Relaxed structures from a DFT study of an O vacancy near the interface of monoclinic ZrO2(001) on amorphous SiO2

They can include metastable forms and reference structures, such as a clean host or a free molecule. Learned potentials proposed many of the starting structures, and made any amorphous part.

A reaction's end (HO177Si39Zr50, charge +1), relaxed in r2SCAN:
267
Lattice="11.5549 0 0 0.1303 11.6515 0 0 0 26.6745" pbc="T T T"
O 0.562 4.122 0.034
O 10.602 1.857 0.084
O 2.91 8.709 0.074
O 8.031 8.926 0.097
O 3.485 11.415 0.057
O 1.189 6.808 0.188
O 6.207 4.193 0.294
O 2.805 2.292 0.492
O 9.763 5.349 0.542
O 0.61 9.389 0.477
O 7.514 0.277 0.6
Zr 5.745 11.491 0.644
O 5.49 7.063 0.771
Zr 3.558 6.824 0.97
Zr 10.097 9.086 0.964
Zr 0.807 2.256 1.219
Zr 7.831 4.53 1.21
Zr 9.203 0.796 1.377
Zr 4.772 3.213 1.375
Zr 2.439 10.183 1.532
Zr 0.154 5.636 1.572
Zr 6.882 8.052 1.651
O 1.21 0.32 1.777
O 8.386 2.72 1.803
O 3.655 4.92 1.762
O 5.923 9.814 1.886
O 10.758 7.431 2.023
O 5.515 1.468 2.365
O 10.21 10.79 2.399
O 0.924 3.816 2.545
O 7.814 6.217 2.456
O 3.321 8.447 2.572
O 10.911 1.763 2.745
O 8.7 8.734 2.724
O 6.356 4.051 2.826
O 1.741 6.331 2.813
O 3.902 11.058 2.783
O 3.559 2.869 3.246
O 10.42 5.167 3.239
O 8.191 0.564 3.275
O 1.256 9.817 3.274
O 5.94 7.646 3.499
Zr 0.22 0.007 3.663
Zr 7.202 2.316 3.692
Zr 2.653 4.653 3.716
Zr 9.583 7.033 3.718
Zr 4.887 9.43 3.754
Zr 4.01 1.064 4.028
Zr 1.794 8.009 4.129
Zr 8.745 10.396 4.084
Zr 10.945 3.389 4.15
Zr 6.381 5.741 4.16
O 1.958 0.789 4.431
O 8.932 3.054 4.53
O 4.372 5.429 4.493
O 6.721 10.105 4.484
O 11.332 7.601 4.6
O 5.901 1.332 5.052
O 1.307 3.662 5.121
O 8.28 5.981 5.13
O 10.625 10.642 5.056
O 3.671 8.319 5.176
O 11.245 1.479 5.362
O 6.66 3.809 5.413
O 2.094 6.116 5.439
O 9.037 8.452 5.403
O 4.423 10.806 5.379
O 8.345 11.426 5.931
O 3.621 2.063 5.951
O 10.575 4.438 5.979
O 1.378 9.049 5.957
O 6.007 6.659 6.076
Zr 1.604 1.75 6.313
Zr 6.341 11.055 6.321
Zr 8.546 4.093 6.371
Zr 3.97 6.405 6.396
Zr 10.943 8.682 6.374
Zr 9.974 0.428 6.711
Zr 5.36 2.775 6.736
Zr 0.771 5.101 6.795
Zr 7.761 7.411 6.801
Zr 3.138 9.734 6.764
O 2.152 11.53 7.071
O 9.062 2.271 7.185
O 4.393 4.568 7.176
O 6.789 9.21 7.155
O 11.422 6.913 7.288
O 6.247 1.066 7.693
O 1.66 3.397 7.749
O 10.957 10.377 7.666
O 8.63 5.72 7.803
O 4.032 8.026 7.8
O 0.102 1.304 7.997
O 7.08 3.659 8.032
O 4.828 10.602 7.985
O 2.467 5.982 8.084
O 9.44 8.255 8.089
O 8.86 0.079 8.541
O 4.34 2.468 8.638
O 2.033 9.381 8.594
O 11.226 4.743 8.671
O 6.692 7.097 8.736
Zr 7.975 1.898 8.949
Zr 1.077 11.214 8.909
Zr 3.337 4.237 9.026
Zr 5.71 8.882 8.992
Zr 10.306 6.563 9.122
Zr 4.736 0.598 9.32
Zr 0.163 2.92 9.419
Zr 2.495 7.587 9.444
Zr 9.45 9.934 9.366
Zr 7.146 5.253 9.459
O 2.717 0.277 9.688
O 7.461 9.594 9.799
O 5.128 4.967 9.909
O 9.712 2.412 9.963
O 0.525 7.209 9.983
O 11.317 10.213 10.236
O 6.637 0.855 10.31
O 2.031 3.179 10.354
O 9.005 5.398 10.44
O 4.355 7.853 10.469
O 0.482 0.976 10.629
O 7.374 3.326 10.587
O 5.206 10.316 10.583
O 2.834 5.626 10.677
O 9.728 7.929 10.841
O 4.342 1.49 11.209
O 9.044 11.059 11.184
O 11.325 3.91 11.309
O 2.046 9.052 11.29
H 2.029 10.087 11.397
Zr 2.343 1.115 11.607
Zr 9.271 3.669 11.642
O 6.731 6.204 11.614
Zr 4.723 5.978 11.687
Zr 7.141 10.557 11.661
Zr 11.569 8.26 11.825
Zr 6.178 2.213 11.855
Zr 10.828 11.633 11.902
Zr 3.998 9.589 12.03
Zr 1.561 4.588 12.082
O 5.017 3.878 12.519
Zr 8.424 7.096 12.508
O 7.553 8.864 12.504
O 1.472 6.933 12.579
O 11.083 9.913 12.759
O 2.569 2.875 12.921
O 7.259 0.662 12.973
O 9.736 1.609 12.951
O 7.695 3.063 13.102
O 3.98 7.794 13.089
O 5.39 10.714 13.135
O 0.876 0.534 13.188
O 9.426 4.98 13.162
O 3.293 5.445 13.323
O 10.557 7.121 13.327
Si 4.016 3.156 13.607
Si 2.696 6.932 13.639
O 4.825 1.664 13.71
Si 8.313 1.693 13.737
O 0.473 4.832 13.706
Si 10.662 5.605 14.03
Si 5.043 0.136 14.341
O 1.645 9.851 14.306
O 8.144 6.995 14.487
Si 0.865 11.308 14.539
O 10.881 11.088 15.048
O 3.937 3.618 15.108
O 2.254 7.417 15.124
O 3.863 11.256 15.072
O 8.207 1.676 15.358
O 6.137 0.232 15.499
O 10.479 5.375 15.622
Si 1.652 8.844 15.609
O 9.086 9.181 15.63
O 1.459 0.308 15.851
Si 8.352 7.74 15.896
O 0.114 8.79 16.087
Si 10.457 9.89 16.081
Si 6.902 1.393 16.33
Si 2.923 11.194 16.383
O 5.998 2.74 16.502
Si 4.615 3.611 16.565
O 6.903 7.932 16.554
O 2.579 9.628 16.699
O 4.807 5.171 16.911
O 9.201 6.977 17.071
Si 10.392 5.888 17.155
O 3.511 2.951 17.531
O 10.308 10.523 17.541
O 3.45 0.298 17.629
O 0.244 6.568 17.58
O 4.67 7.751 17.735
O 7.223 0.787 17.786
Si 6.167 8.387 17.903
O 6.375 9.982 17.974
Si 4.272 6.201 18.05
O 10.136 4.751 18.317
O 2.692 6.068 18.267
Si 3.098 1.68 18.425
O 1.526 1.67 18.754
Si 1.241 6.45 18.846
Si 7.087 11.179 18.806
Si 10.145 10.744 19.127
O 6.731 7.78 19.309
O 5.063 5.735 19.377
O 8.545 10.81 19.433
O 10.8 0.444 19.525
O 1.325 7.848 19.633
O 4.027 1.744 19.725
Si 10.836 4.448 19.785
O 0.658 5.306 19.83
Si 0.402 1.498 19.918
O 10.854 9.53 19.938
O 6.007 11.491 19.965
O 11.197 2.906 20.052
Si 6.235 6.504 20.171
O 7.482 5.523 20.41
Si 0.739 9.048 20.519
O 1.84 10.252 20.488
Si 4.854 0.811 20.748
O 9.886 4.873 21.028
O 1.194 1.021 21.271
O 3.697 0.02 21.603
O 5.852 1.765 21.57
Si 8.411 5.033 21.639
O 5.569 6.892 21.607
Si 2.223 11.351 21.636
O 5.296 4.264 22.06
O 0.561 8.596 22.071
O 7.808 3.608 22.199
Si 6.296 3.043 22.429
Si 5.109 5.757 22.669
O 8.377 6.186 22.803
O 1.751 10.7 23.068
O 3.605 5.877 23.183
Si 0.775 9.424 23.446
O 6.096 2.519 23.959
O 6.064 5.877 23.973
O 10.901 9.905 24.012
Si 7.471 6.631 24.087
O 7.228 8.209 24.314
O 10.227 0.703 24.377
O 1.717 4.74 24.395
O 11.361 2.998 24.454
O 8.391 10.481 24.532
O 3.564 1.444 24.625
Si 3.236 5.203 24.617
O 1.364 8.474 24.619
O 10.786 5.514 24.806
Si 9.916 10.858 24.843
Si 4.834 2.453 24.943
O 4.148 3.908 24.996
Si 0.344 4.386 25.099
Si 11.204 1.62 25.239
Si 7.383 9.479 25.324
O 8.218 6.06 25.422
O 1.146 1.06 25.695
O 6.042 10.265 25.744
O 3.471 6.237 25.786
Si 9.783 6.247 25.837
Si 2.778 1.092 26.004
O 10.228 7.763 26.054
Si 1.409 8.29 26.22
O 5.265 1.847 26.405
O 10.066 10.858 26.466

A reaction's end (HO177Si39Zr50, charge +1), relaxed in r2SCAN:
267
Lattice="11.5549 0 0 0.1303 11.6515 0 0 0 26.6745" pbc="T T T"
O 0.562 4.122 0.043
O 10.602 1.856 0.097
O 2.909 8.708 0.078
O 8.028 8.919 0.102
O 3.483 11.416 0.062
O 1.19 6.808 0.197
O 6.209 4.191 0.304
O 2.804 2.294 0.492
O 9.756 5.348 0.544
O 0.607 9.388 0.48
O 7.512 0.276 0.608
Zr 5.743 11.487 0.648
O 5.491 7.065 0.768
Zr 3.56 6.822 0.971
Zr 10.095 9.083 0.971
Zr 0.807 2.255 1.23
Zr 7.831 4.526 1.224
Zr 9.2 0.793 1.388
Zr 4.769 3.21 1.379
Zr 2.436 10.18 1.536
Zr 0.15 5.634 1.58
Zr 6.88 8.048 1.658
O 1.214 0.322 1.79
O 8.384 2.716 1.817
O 3.66 4.923 1.773
O 5.92 9.811 1.893
O 10.756 7.428 2.032
O 5.51 1.467 2.372
O 10.206 10.786 2.409
O 7.809 6.214 2.466
O 0.916 3.815 2.554
O 3.316 8.443 2.577
O 8.697 8.73 2.731
O 10.911 1.758 2.759
O 6.351 4.046 2.838
O 1.735 6.324 2.824
O 3.897 11.053 2.788
O 3.536 2.857 3.234
O 10.411 5.161 3.245
O 8.185 0.559 3.284
O 1.244 9.809 3.266
O 5.928 7.637 3.503
Zr 0.216 0.001 3.673
Zr 7.199 2.313 3.702
Zr 2.649 4.647 3.724
Zr 9.579 7.029 3.726
Zr 4.882 9.426 3.76
Zr 4.003 1.061 4.03
Zr 1.789 8.008 4.132
Zr 8.74 10.393 4.093
Zr 10.942 3.386 4.162
Zr 6.372 5.736 4.172
O 1.955 0.761 4.458
O 8.929 3.046 4.543
O 4.366 5.409 4.515
O 6.718 10.097 4.49
O 11.33 7.592 4.611
O 5.893 1.325 5.059
O 1.302 3.661 5.131
O 8.273 5.975 5.141
O 10.619 10.639 5.067
O 3.665 8.312 5.184
O 11.245 1.475 5.376
O 6.656 3.801 5.424
O 9.036 8.446 5.409
O 4.419 10.802 5.382
O 2.09 6.117 5.452
O 3.611 2.087 5.93
O 1.369 9.082 5.935
O 8.34 11.422 5.941
O 10.57 4.437 5.991
O 5.999 6.656 6.083
Zr 1.602 1.744 6.325
Zr 6.336 11.048 6.326
Zr 8.541 4.085 6.383
Zr 3.961 6.401 6.414
Zr 10.941 8.684 6.378
Zr 9.971 0.42 6.726
Zr 5.35 2.763 6.739
Zr 0.767 5.107 6.808
Zr 7.759 7.4 6.808
Zr 3.13 9.728 6.768
O 2.198 11.553 7.133
O 9.062 2.267 7.2
O 4.406 4.567 7.207
O 6.785 9.2 7.154
O 11.424 6.92 7.3
O 6.238 1.063 7.701
O 10.954 10.372 7.682
O 1.645 3.396 7.764
O 8.629 5.708 7.818
O 4.022 8.028 7.813
O 0.105 1.288 8.004
O 7.071 3.647 8.045
O 4.824 10.597 7.985
O 2.467 5.97 8.098
O 9.428 8.251 8.089
O 1.988 9.352 8.55
O 8.856 0.075 8.553
O 4.269 2.423 8.603
O 11.217 4.747 8.682
O 6.687 7.081 8.739
Zr 1.081 11.188 8.935
Zr 7.963 1.887 8.955
Zr 3.333 4.234 9.025
Zr 5.709 8.875 8.986
Zr 10.304 6.573 9.134
Zr 4.721 0.585 9.332
Zr 0.129 2.917 9.411
Zr 9.435 9.919 9.383
Zr 7.149 5.245 9.473
Zr 2.493 7.61 9.484
O 2.716 0.154 9.826
O 7.444 9.594 9.797
O 5.131 4.917 9.93
O 9.7 2.426 9.963
O 0.532 7.178 9.997
O 6.603 0.839 10.312
O 11.31 10.207 10.255
O 2.021 3.134 10.376
O 9.007 5.416 10.466
O 4.4 7.819 10.475
O 0.447 0.994 10.605
O 7.377 3.31 10.599
O 5.17 10.285 10.578
O 2.84 5.606 10.689
O 9.754 7.968 10.819
O 4.315 1.572 11.17
O 2.104 9.03 11.206
O 9.016 11.058 11.189
O 11.328 3.901 11.325
Zr 2.291 1.25 11.564
O 6.74 6.178 11.614
Zr 9.268 3.667 11.664
Zr 4.744 5.936 11.702
Zr 7.1 10.538 11.672
Zr 11.646 8.328 11.794
Zr 6.166 2.204 11.859
Zr 3.873 9.493 11.943
Zr 10.798 11.631 11.895
Zr 1.546 4.63 12.101
H 3.105 11.248 12.356
Zr 8.466 7.1 12.479
O 7.546 8.838 12.471
O 5.021 3.861 12.563
O 1.494 6.955 12.606
O 11.049 9.927 12.773
O 9.72 1.619 12.945
O 2.552 2.908 12.927
O 7.245 0.666 12.967
O 0.864 0.546 13.138
O 7.681 3.068 13.113
O 4.02 7.791 13.085
O 5.399 10.658 13.106
O 9.431 4.982 13.178
O 3.306 5.452 13.344
O 10.577 7.128 13.27
Si 4.011 3.116 13.624
O 4.781 1.611 13.695
Si 8.299 1.695 13.738
O 0.476 4.856 13.723
Si 2.727 6.941 13.652
Si 10.664 5.639 14.027
Si 5.047 0.069 14.312
O 1.65 9.863 14.277
O 8.192 7.027 14.469
Si 0.885 11.333 14.504
O 3.903 3.569 15.123
O 2.292 7.447 15.13
O 10.914 11.121 15.053
O 3.908 11.15 15.085
O 8.205 1.671 15.358
O 6.143 0.224 15.467
O 10.491 5.43 15.622
Si 1.641 8.861 15.589
O 9.073 9.233 15.628
O 1.519 0.36 15.777
Si 8.361 7.775 15.88
O 11.646 8.776 16.019
Si 10.466 9.91 16.063
Si 6.89 1.378 16.317
Si 2.934 11.199 16.364
O 5.986 2.727 16.495
O 6.902 7.939 16.526
Si 4.606 3.599 16.569
O 2.509 9.659 16.713
O 4.797 5.167 16.882
O 9.208 7.026 17.068
Si 10.396 5.933 17.158
O 10.36 10.521 17.536
O 3.462 0.312 17.604
O 3.513 2.967 17.564
O 0.244 6.612 17.596
O 4.669 7.744 17.712
O 7.209 0.774 17.775
Si 6.167 8.379 17.881
Si 4.27 6.195 18.028
O 6.366 9.973 17.969
O 10.139 4.783 18.308
O 2.691 6.069 18.256
Si 3.102 1.674 18.427
O 1.528 1.647 18.751
Si 7.086 11.166 18.797
Si 1.25 6.462 18.852
Si 10.159 10.737 19.119
O 5.066 5.72 19.349
O 6.731 7.763 19.284
O 8.554 10.793 19.403
O 10.797 0.44 19.54
O 4.03 1.721 19.727
O 1.352 7.849 19.655
Si 10.838 4.457 19.772
O 0.662 5.312 19.826
Si 0.403 1.498 19.916
O 10.863 9.522 19.934
O 11.202 2.911 20.023
O 6.02 11.476 19.97
Si 6.232 6.49 20.151
O 7.479 5.511 20.4
Si 0.748 9.051 20.526
O 1.841 10.261 20.496
Si 4.862 0.796 20.751
O 9.886 4.867 21.019
O 1.199 1.031 21.274
O 3.703 0.016 21.614
O 5.861 1.757 21.567
Si 8.411 5.03 21.63
O 5.559 6.879 21.584
Si 2.226 11.359 21.643
O 5.294 4.254 22.056
O 0.561 8.605 22.079
O 7.808 3.608 22.199
Si 6.297 3.037 22.427
Si 5.107 5.751 22.657
O 8.378 6.189 22.789
O 1.749 10.71 23.076
O 3.606 5.871 23.182
Si 0.776 9.431 23.453
O 6.096 2.513 23.957
O 6.066 5.879 23.958
O 10.903 9.909 24.023
Si 7.474 6.632 24.076
O 7.229 8.209 24.312
O 10.221 0.706 24.39
O 1.722 4.73 24.401
O 11.357 2.998 24.466
O 8.39 10.479 24.54
O 3.562 1.445 24.628
Si 3.24 5.199 24.618
O 1.364 8.476 24.624
O 10.794 5.517 24.813
Si 4.835 2.45 24.945
Si 9.914 10.86 24.853
O 4.157 3.908 24.999
Si 0.347 4.385 25.107
Si 11.201 1.62 25.25
Si 7.382 9.475 25.328
O 8.222 6.058 25.408
O 1.143 1.058 25.701
O 6.041 10.26 25.749
O 3.47 6.234 25.786
Si 9.782 6.245 25.838
Si 2.776 1.092 26.008
O 10.227 7.76 26.062
Si 1.408 8.289 26.225
O 5.265 1.845 26.408
O 10.062 10.857 26.477

A reaction's end (HO177Si39Zr50, charge +1), relaxed in r2SCAN:
267
Lattice="11.5549 0 0 0.1303 11.6515 0 0 0 26.6745" pbc="T T T"
O 0.561 4.124 0.034
O 10.599 1.859 0.086
O 2.908 8.711 0.074
O 8.028 8.925 0.096
O 3.482 11.417 0.059
O 1.188 6.811 0.194
O 6.204 4.194 0.298
O 2.8 2.295 0.486
O 9.759 5.349 0.544
O 0.606 9.391 0.476
O 7.511 0.283 0.593
Zr 5.744 11.491 0.638
O 5.489 7.071 0.757
Zr 3.559 6.825 0.967
Zr 10.093 9.087 0.963
Zr 0.803 2.259 1.221
Zr 7.827 4.532 1.216
Zr 9.198 0.798 1.376
Zr 4.765 3.213 1.373
Zr 2.435 10.184 1.533
Zr 0.149 5.637 1.574
Zr 6.875 8.054 1.649
O 1.21 0.324 1.781
O 8.382 2.722 1.809
O 3.659 4.927 1.768
O 5.92 9.818 1.889
O 10.752 7.432 2.026
O 5.508 1.47 2.366
O 10.202 10.79 2.396
O 0.914 3.82 2.546
O 7.806 6.22 2.458
O 3.313 8.446 2.572
O 10.906 1.763 2.747
O 8.693 8.734 2.722
O 6.35 4.051 2.832
O 1.733 6.329 2.82
O 3.894 11.054 2.788
O 3.537 2.863 3.228
O 10.406 5.166 3.237
O 8.178 0.561 3.27
O 1.243 9.814 3.265
O 5.921 7.64 3.491
Zr 0.214 0.007 3.662
Zr 7.198 2.317 3.696
Zr 2.648 4.653 3.718
Zr 9.572 7.031 3.716
Zr 4.878 9.429 3.757
Zr 4.005 1.068 4.024
Zr 1.789 8.011 4.128
Zr 8.735 10.395 4.077
Zr 10.938 3.393 4.154
Zr 6.367 5.742 4.166
O 1.955 0.77 4.444
O 8.928 3.045 4.539
O 4.363 5.417 4.51
O 6.713 10.092 4.493
O 11.325 7.596 4.602
O 10.608 10.647 5.049
O 5.895 1.331 5.056
O 1.3 3.668 5.119
O 8.268 5.979 5.133
O 3.658 8.322 5.177
O 11.243 1.48 5.36
O 6.656 3.808 5.419
O 2.088 6.123 5.446
O 9.029 8.449 5.4
O 4.419 10.809 5.386
O 3.614 2.092 5.921
O 1.363 9.082 5.942
O 8.329 11.436 5.922
O 10.57 4.442 5.981
O 5.993 6.67 6.075
Zr 1.604 1.757 6.31
Zr 6.334 11.044 6.325
Zr 8.54 4.099 6.376
Zr 3.955 6.406 6.414
Zr 10.932 8.671 6.364
Zr 9.949 0.438 6.692
Zr 5.354 2.77 6.735
Zr 0.771 5.105 6.806
Zr 7.749 7.408 6.808
Zr 3.121 9.745 6.76
O 2.172 11.571 7.126
O 9.071 2.278 7.193
O 4.415 4.567 7.193
O 6.79 9.213 7.17
O 11.418 6.917 7.289
O 10.948 10.384 7.648
O 6.269 1.068 7.702
O 1.654 3.392 7.746
O 8.63 5.718 7.806
O 4.011 8.051 7.797
O 0.074 1.309 7.992
O 7.085 3.649 8.044
O 4.827 10.616 8.004
O 2.475 5.972 8.088
O 9.429 8.257 8.085
O 8.858 0.069 8.54
O 4.273 2.406 8.598
O 2.015 9.407 8.567
O 11.228 4.74 8.676
O 6.692 7.087 8.729
Zr 0.945 11.194 8.865
Zr 8.013 1.906 8.962
Zr 3.345 4.246 9.031
Zr 5.689 8.862 9.01
Zr 10.308 6.569 9.132
Zr 4.847 0.617 9.325
Zr 0.183 2.928 9.429
Zr 9.385 9.909 9.39
Zr 7.156 5.25 9.476
Zr 2.508 7.618 9.5
O 7.417 9.581 9.836
H 3.068 10.664 9.775
O 2.899 11.62 9.803
O 5.144 4.92 9.925
O 9.745 2.378 9.993
O 0.53 7.183 9.98
O 11.268 10.2 10.217
O 6.664 0.852 10.312
O 2.056 3.169 10.342
O 9.028 5.395 10.446
O 4.417 7.773 10.425
O 0.554 0.931 10.595
O 7.406 3.315 10.597
O 5.149 10.306 10.607
O 2.843 5.627 10.678
O 9.752 7.953 10.82
O 4.344 1.526 11.161
O 2.101 9.021 11.175
O 9.014 11.047 11.201
O 11.349 3.897 11.315
O 6.761 6.204 11.596
Zr 2.334 1.13 11.733
Zr 9.289 3.665 11.662
Zr 4.746 6.009 11.675
Zr 7.093 10.532 11.714
Zr 0.105 8.314 11.78
Zr 6.176 2.224 11.866
Zr 10.812 11.634 11.869
Zr 3.808 9.671 12.039
Zr 1.581 4.601 12.086
O 5.045 3.885 12.537
Zr 8.473 7.102 12.501
O 7.596 8.862 12.529
O 1.487 6.941 12.589
O 11.088 9.941 12.742
O 9.738 1.602 12.95
O 7.251 0.67 12.977
O 2.586 2.902 12.954
O 7.709 3.067 13.115
O 3.973 7.849 13.087
O 5.397 10.704 13.145
O 0.859 0.537 13.196
O 9.457 4.986 13.165
O 3.329 5.469 13.317
O 10.586 7.136 13.29
Si 4.043 3.178 13.625
Si 2.723 6.952 13.636
O 4.807 1.661 13.698
Si 8.316 1.689 13.74
O 0.497 4.842 13.706
Si 10.693 5.634 14.02
Si 5.034 0.128 14.334
O 1.645 9.833 14.285
O 8.173 6.986 14.483
Si 0.848 11.284 14.533
O 10.869 11.069 15.047
O 3.975 3.64 15.123
O 2.263 7.407 15.128
O 3.857 11.247 15.073
O 8.214 1.663 15.361
O 6.119 0.249 15.501
O 10.516 5.414 15.615
Si 1.651 8.829 15.601
O 9.076 9.173 15.653
O 1.445 0.287 15.841
Si 8.348 7.725 15.897
O 0.111 8.777 16.07
Si 10.453 9.875 16.086
Si 6.907 1.389 16.334
Si 2.914 11.185 16.379
O 6.021 2.746 16.525
O 6.893 7.91 16.548
Si 4.638 3.612 16.586
O 2.568 9.619 16.693
O 4.829 5.168 16.946
O 9.188 6.961 17.079
Si 10.4 5.895 17.156
O 3.52 2.941 17.53
O 10.328 10.514 17.546
O 3.435 0.288 17.628
O 0.235 6.594 17.605
O 4.666 7.752 17.744
O 7.233 0.773 17.786
Si 6.169 8.377 17.899
O 6.389 9.971 17.969
Si 4.268 6.204 18.066
O 10.153 4.741 18.305
O 2.685 6.062 18.259
Si 3.099 1.673 18.423
O 1.527 1.673 18.756
Si 7.096 11.166 18.805
Si 1.244 6.451 18.857
Si 10.156 10.735 19.131
O 6.734 7.772 19.307
O 5.038 5.749 19.408
O 8.555 10.798 19.434
O 10.807 0.436 19.534
O 4.032 1.73 19.72
O 1.347 7.842 19.654
Si 10.839 4.444 19.781
O 0.661 5.302 19.835
Si 0.407 1.496 19.922
O 10.865 9.521 19.941
O 6.015 11.478 19.964
O 11.198 2.902 20.056
Si 6.232 6.506 20.18
O 7.474 5.515 20.409
Si 0.75 9.045 20.527
O 1.847 10.252 20.495
Si 4.862 0.802 20.744
O 9.882 4.871 21.017
O 1.204 1.022 21.274
O 3.707 0.017 21.607
O 5.859 1.763 21.56
Si 8.409 5.028 21.634
O 5.585 6.897 21.624
Si 2.232 11.352 21.641
O 5.298 4.263 22.061
O 0.565 8.598 22.079
O 7.81 3.604 22.199
Si 6.297 3.039 22.425
Si 5.113 5.755 22.673
O 8.375 6.18 22.801
O 1.756 10.703 23.074
O 3.607 5.877 23.183
Si 0.779 9.428 23.451
O 6.091 2.512 23.953
O 6.064 5.868 23.981
O 10.905 9.911 24.016
Si 7.47 6.626 24.086
O 7.227 8.205 24.312
O 10.219 0.707 24.379
O 1.715 4.74 24.391
O 11.359 2.998 24.456
O 8.39 10.476 24.529
O 3.559 1.442 24.623
Si 3.234 5.201 24.614
O 1.364 8.473 24.622
O 10.786 5.515 24.808
Si 9.914 10.86 24.844
Si 4.83 2.45 24.94
O 4.146 3.906 24.994
Si 0.343 4.386 25.099
Si 11.2 1.621 25.24
Si 7.382 9.475 25.321
O 8.218 6.059 25.421
O 1.14 1.057 25.694
O 6.041 10.262 25.741
O 3.465 6.232 25.786
Si 9.781 6.246 25.837
Si 2.773 1.092 26.003
O 10.228 7.762 26.056
Si 1.407 8.291 26.223
O 5.261 1.848 26.403
O 10.061 10.86 26.467
